Relaxed structures: Fm-3m Pt(111) on R-3c AlF3(01-12)

10 cells of Pt(111) on 3 of AlF3(01-12), with [1-21] along [01-1-1]; the film is strained by +3.7% and +3.4% in the plane and −4.1% along its normal. The learned potential PET-MAD placed the film on the substrate, for up to three pairs of terminations. DFT then relaxed up to 6 Å on each side of the interface, with the rest of the substrate held and the rest of the film rigid, and the same atoms of each slab alone.

The interface (Al36F108Pt60), relaxed in r2SCAN+rVV10:
204
Lattice="0 4.9969 0 -14.3854 0 0 0 0 48" pbc="T T F"
F -10.074 1.122 7.027
F -5.279 1.122 7.027
F -0.484 1.122 7.027
F -12.867 2.048 8.408
F -8.072 2.048 8.408
F -3.277 2.048 8.408
F -13.28 4.502 8.353
F -8.485 4.502 8.353
F -3.69 4.502 8.353
Al -14.351 0.986 8.609
Al -9.556 0.986 8.609
Al -4.761 0.986 8.609
Al -11.992 3.463 8.958
Al -7.197 3.463 8.958
Al -2.402 3.463 8.958
F -10.535 2.482 9.12
F -5.74 2.482 9.12
F -0.945 2.482 9.12
F -10.959 4.879 9.071
F -6.164 4.879 9.071
F -1.369 4.879 9.071
F -13.918 0.884 10.463
F -9.123 0.884 10.463
F -4.327 0.884 10.463
F -12.534 3.39 10.602
F -7.738 3.39 10.602
F -2.943 3.39 10.602
F -11.033 1.811 11.903
F -6.238 1.811 11.903
F -1.443 1.811 11.903
F -10.551 4.304 11.9
F -5.755 4.304 11.9
F -0.96 4.304 11.9
Al -14.378 0.793 12.223
Al -9.583 0.793 12.223
Al -4.788 0.793 12.223
Al -11.983 3.288 12.302
Al -7.188 3.288 12.302
Al -2.393 3.288 12.302
F -13.429 2.273 12.62
F -8.634 2.273 12.62
F -3.839 2.273 12.62
F -12.944 4.771 12.62
F -8.149 4.771 12.62
F -3.354 4.771 12.62
F -10.075 0.692 13.999
F -5.28 0.692 13.999
F -0.485 0.692 13.999
F -11.503 3.191 13.999
F -6.708 3.191 13.999
F -1.913 3.191 13.999
F -12.944 1.61 15.378
F -8.149 1.61 15.378
F -3.354 1.61 15.378
F -13.429 4.108 15.378
F -8.634 4.108 15.378
F -3.839 4.108 15.378
Al -9.59 0.593 15.727
Al -4.795 0.593 15.727
Al 0 0.593 15.727
Al -11.988 3.092 15.727
Al -7.193 3.092 15.727
Al -2.398 3.092 15.727
F -10.547 2.075 16.077
F -5.752 2.075 16.077
F -0.957 2.075 16.077
F -11.031 4.573 16.077
F -6.236 4.573 16.077
F -1.441 4.573 16.077
F -13.901 0.494 17.456
F -9.106 0.494 17.456
F -4.311 0.494 17.456
F -12.472 2.993 17.456
F -7.677 2.993 17.456
F -2.882 2.993 17.456
F -11.031 1.412 18.835
F -6.236 1.412 18.835
F -1.441 1.412 18.835
F -10.547 3.911 18.835
F -5.752 3.911 18.835
F -0.957 3.911 18.835
Al -9.59 0.395 19.184
Al -4.795 0.395 19.184
Al 0 0.395 19.184
Al -11.988 2.894 19.184
Al -7.193 2.894 19.184
Al -2.398 2.894 19.184
F -13.429 1.877 19.534
F -8.634 1.877 19.534
F -3.839 1.877 19.534
F -12.944 4.376 19.534
F -8.149 4.376 19.534
F -3.354 4.376 19.534
F -10.075 0.297 20.913
F -5.28 0.297 20.913
F -0.485 0.297 20.913
F -11.503 2.795 20.913
F -6.708 2.795 20.913
F -1.913 2.795 20.913
F -12.924 1.224 22.285
F -8.134 1.224 22.29
F -3.339 1.226 22.285
F -13.409 3.712 22.288
F -8.62 3.713 22.301
F -3.822 3.716 22.313
Al -14.367 0.203 22.61
Al -9.576 0.205 22.615
Al -4.781 0.207 22.618
Al -11.975 2.7 22.675
Al -7.181 2.702 22.674
Al -2.383 2.701 22.677
F -10.533 1.677 23
F -5.737 1.685 23
F -0.939 1.676 23
F -11.015 4.189 22.994
F -6.212 4.181 23.009
F -1.419 4.188 23.003
F -13.828 0.116 24.312
F -9.048 0.114 24.328
F -4.243 0.111 24.327
F -12.45 2.611 24.428
F -7.645 2.619 24.432
F -2.867 2.62 24.424
F -1.007 3.619 25.746
F -11.012 1.047 25.8
F -6.213 1.032 25.804
F -1.442 1.024 25.755
F -10.597 3.624 25.82
F -5.794 3.623 25.772
Al -14.376 0.044 25.967
Al -9.57 0.048 25.994
Al -4.765 0.039 25.993
Al -12.021 2.533 26.237
Al -7.204 2.532 26.231
Al -2.405 2.526 26.224
F -13.488 1.464 26.476
F -8.665 1.462 26.512
F -3.865 1.457 26.504
F -13.071 4.008 26.514
F -8.264 3.995 26.519
F -3.466 3.984 26.529
F -11.499 2.446 27.826
F -1.801 2.437 27.784
F -6.639 2.476 27.812
Pt -13.997 0.419 30.109
Pt -11.091 0.352 30.137
Pt -8.25 0.395 30.123
Pt -5.334 0.37 30.113
Pt -2.504 0.369 30.135
Pt -12.576 2.919 30.138
Pt -9.644 2.882 30.146
Pt -6.8 2.917 30.129
Pt -3.94 2.868 30.142
Pt -1.031 2.928 30.13
Pt -12.547 1.212 32.305
Pt -9.67 1.216 32.324
Pt -6.791 1.225 32.306
Pt -3.924 1.219 32.326
Pt -1.05 1.222 32.308
Pt -13.996 3.709 32.298
Pt -11.105 3.703 32.328
Pt -8.213 3.718 32.322
Pt -5.369 3.72 32.327
Pt -2.491 3.713 32.328
Pt -12.561 4.544 34.446
Pt -1.032 4.549 34.447
Pt -13.988 2.048 34.456
Pt -11.116 2.044 34.46
Pt -8.235 2.055 34.463
Pt -5.36 2.056 34.464
Pt -2.477 2.051 34.462
Pt -9.669 4.544 34.455
Pt -3.921 4.55 34.46
Pt -6.798 4.565 34.46
Pt -13.99 0.393 36.599
Pt -11.113 0.393 36.599
Pt -8.236 0.393 36.599
Pt -5.359 0.393 36.599
Pt -2.482 0.393 36.599
Pt -12.551 2.891 36.599
Pt -9.674 2.891 36.599
Pt -6.797 2.891 36.599
Pt -3.92 2.891 36.599
Pt -1.043 2.891 36.599
Pt -12.55 1.226 38.753
Pt -9.673 1.226 38.753
Pt -6.796 1.226 38.753
Pt -3.919 1.226 38.753
Pt -1.042 1.226 38.753
Pt -13.989 3.724 38.753
Pt -11.111 3.724 38.753
Pt -8.234 3.724 38.753
Pt -5.357 3.724 38.753
Pt -2.48 3.724 38.753
Pt -13.986 2.057 40.943
Pt -11.109 2.057 40.943
Pt -8.232 2.057 40.943
Pt -5.354 2.057 40.943
Pt -2.477 2.057 40.943
Pt -12.547 4.555 40.943
Pt -9.67 4.555 40.943
Pt -6.793 4.555 40.943
Pt -3.916 4.555 40.943
Pt -1.039 4.555 40.943

The strained slab of Fm-3m Pt(111) alone (Pt60), relaxed in r2SCAN+rVV10:
60
Lattice="0 4.9969 0 -14.3854 0 0 0 0 24" pbc="T T F"
Pt -13.997 0.486 6.606
Pt -11.119 0.486 6.606
Pt -8.242 0.486 6.606
Pt -5.365 0.486 6.606
Pt -2.488 0.486 6.606
Pt -12.558 2.984 6.606
Pt -9.681 2.984 6.606
Pt -6.804 2.984 6.606
Pt -3.927 2.984 6.606
Pt -1.05 2.984 6.606
Pt -12.559 1.316 8.795
Pt -9.682 1.316 8.795
Pt -6.805 1.316 8.795
Pt -3.928 1.316 8.795
Pt -1.051 1.316 8.795
Pt -13.998 3.815 8.795
Pt -11.121 3.815 8.795
Pt -8.244 3.815 8.795
Pt -5.367 3.815 8.795
Pt -2.49 3.815 8.795
Pt -13.999 2.149 10.937
Pt -11.122 2.149 10.937
Pt -8.245 2.149 10.937
Pt -5.367 2.149 10.937
Pt -2.49 2.149 10.937
Pt -12.56 4.648 10.937
Pt -9.683 4.648 10.937
Pt -6.806 4.648 10.937
Pt -3.929 4.648 10.937
Pt -1.052 4.648 10.937
Pt -13.999 0.487 13.08
Pt -11.122 0.487 13.08
Pt -8.245 0.487 13.08
Pt -5.368 0.487 13.08
Pt -2.491 0.487 13.08
Pt -12.56 2.985 13.08
Pt -9.683 2.985 13.08
Pt -6.806 2.985 13.08
Pt -3.929 2.985 13.08
Pt -1.052 2.985 13.08
Pt -12.559 1.319 15.234
Pt -9.682 1.319 15.234
Pt -6.805 1.319 15.234
Pt -3.928 1.319 15.234
Pt -1.051 1.319 15.234
Pt -13.998 3.818 15.234
Pt -11.121 3.818 15.234
Pt -8.243 3.818 15.234
Pt -5.366 3.818 15.234
Pt -2.489 3.818 15.234
Pt -13.995 2.151 17.423
Pt -11.118 2.151 17.423
Pt -8.241 2.151 17.423
Pt -5.364 2.151 17.423
Pt -2.486 2.151 17.423
Pt -12.556 4.649 17.423
Pt -9.679 4.649 17.423
Pt -6.802 4.649 17.423
Pt -3.925 4.649 17.423
Pt -1.048 4.649 17.423
